Relaxed structures: In0.0625Al0.375Ga0.5625Sb/Al0.4375Ga0.5625Sb on GaSb(001)

Each layer is strained to the substrate's lattice, and an alloy is one quasirandom cell.

Bulk In0.0625Al0.375Ga0.5625Sb, strained in its (001) plane (6 Al, 9 Ga, 1 In and 16 Sb atoms), relaxed in r2SCAN+rVV10:
32
Lattice="8.6394 0 0 0 8.6394 0 0 0 12.4017" pbc="T T T"
Ga 0.006 4.327 0.76
Ga 4.314 4.325 0.766
In 0.003 8.637 0.774
Ga 4.311 8.634 0.768
Sb 2.161 4.329 2.314
Sb 6.479 4.321 2.3
Sb 6.385 0.002 2.387
Sb 2.249 8.628 2.401
Al 2.178 2.178 3.897
Al 6.459 2.181 3.891
Ga 2.186 6.457 3.895
Al 6.464 6.461 3.887
Sb 8.637 2.16 5.425
Sb 0.013 6.48 5.412
Sb 4.32 2.174 5.468
Sb 4.315 6.466 5.457
Al 0.003 4.325 6.976
Ga 4.315 4.325 6.989
Al 0.004 8.634 6.978
Ga 4.314 8.635 6.991
Sb 2.166 0.001 8.541
Sb 2.179 4.32 8.517
Sb 6.46 4.326 8.507
Sb 6.473 8.627 8.53
Ga 2.185 2.176 10.061
Al 6.457 2.171 10.061
Ga 2.183 6.465 10.058
Ga 6.455 6.461 10.057
Sb -0.001 6.399 11.54
Sb 0.011 2.246 11.552
Sb 4.309 2.159 11.64
Sb 4.318 6.479 11.626

A superlattice of the two layers (19 Al, 27 Ga, 2 In and 48 Sb atoms), relaxed in r2SCAN:
96
Lattice="8.6394 0 0 0 8.6394 0 0 0 37.0833" pbc="T T T"
Ga 0 4.326 0.777
Ga 4.321 4.323 0.793
Ga 4.32 8.635 0.79
In 8.638 8.638 0.787
Sb 2.16 4.323 2.328
Sb 6.482 4.323 2.326
Sb 6.388 -0.001 2.411
Sb 2.249 8.634 2.411
Al 2.18 2.177 3.913
Al 6.462 2.18 3.909
Ga 2.187 6.458 3.898
Al 6.467 6.461 3.909
Sb 0.001 2.16 5.44
Sb 0.018 6.479 5.425
Sb 4.322 2.174 5.481
Sb 4.314 6.465 5.468
Al 0.007 4.326 6.987
Ga 4.316 4.325 7.002
Al 0.008 8.633 6.989
Ga 4.315 8.634 7.002
Sb 2.179 4.32 8.53
Sb 6.464 4.326 8.517
Sb 6.476 8.625 8.537
Sb 2.167 0.001 8.552
Ga 2.186 2.175 10.072
Al 6.461 2.169 10.065
Ga 2.184 6.465 10.07
Ga 6.458 6.462 10.068
Sb 0.011 2.242 11.559
Sb 4.314 2.158 11.642
Sb 0.001 6.402 11.551
Sb 4.321 6.48 11.633
Ga 0.006 4.325 13.163
Ga 4.316 4.323 13.167
In 0.005 8.638 13.19
Ga 4.314 8.636 13.175
Sb 2.164 4.327 14.713
Sb 6.478 4.319 14.7
Sb 6.382 0.003 14.797
Sb 2.255 8.631 14.81
Al 2.184 2.183 16.3
Al 6.457 2.186 16.294
Ga 2.189 6.453 16.294
Al 6.461 6.457 16.284
Sb 0 2.164 17.817
Sb 0.008 6.477 17.802
Sb 4.322 2.186 17.874
Sb 4.32 6.454 17.861
Al 0.002 4.327 19.366
Ga 4.319 4.325 19.418
Al 0.002 8.634 19.359
Ga 4.32 8.634 19.374
Sb 2.157 4.327 20.925
Sb 6.481 4.324 20.926
Sb 2.165 8.634 20.91
Sb 6.475 8.637 20.912
Ga 6.473 2.16 22.45
Al 2.161 2.159 22.458
Ga 2.163 6.481 22.452
Ga 6.474 6.481 22.453
Sb 4.329 2.16 23.997
Sb 8.625 2.165 23.987
Sb 4.319 6.481 23.986
Sb 8.638 6.477 23.976
Ga 4.325 4.325 25.52
Ga 8.633 4.326 25.515
Ga 4.325 8.636 25.521
Al 8.632 8.636 25.522
Sb 2.16 4.32 27.048
Sb 2.166 0.002 27.052
Sb 6.477 4.329 27.061
Sb 6.47 8.631 27.066
Al 2.161 2.16 28.6
Al 6.475 2.158 28.606
Al 2.158 6.482 28.596
Ga 6.468 6.48 28.601
Sb 4.323 6.488 30.142
Sb 8.625 6.482 30.137
Sb 4.317 2.153 30.153
Sb 8.638 2.157 30.151
Ga 4.323 4.325 31.657
Al 8.633 4.326 31.69
Ga 4.324 8.635 31.7
Al 8.633 8.633 31.7
Sb 2.188 4.327 33.2
Sb 6.447 4.319 33.212
Sb 2.168 8.625 33.24
Sb 6.468 0.001 33.254
Al 2.184 2.175 34.757
Ga 6.448 2.18 34.768
Ga 2.187 6.456 34.762
Ga 6.45 6.46 34.763
Sb 8.633 2.248 36.247
Sb 8.638 6.396 36.239
Sb 4.321 2.161 36.344
Sb 4.319 6.476 36.335
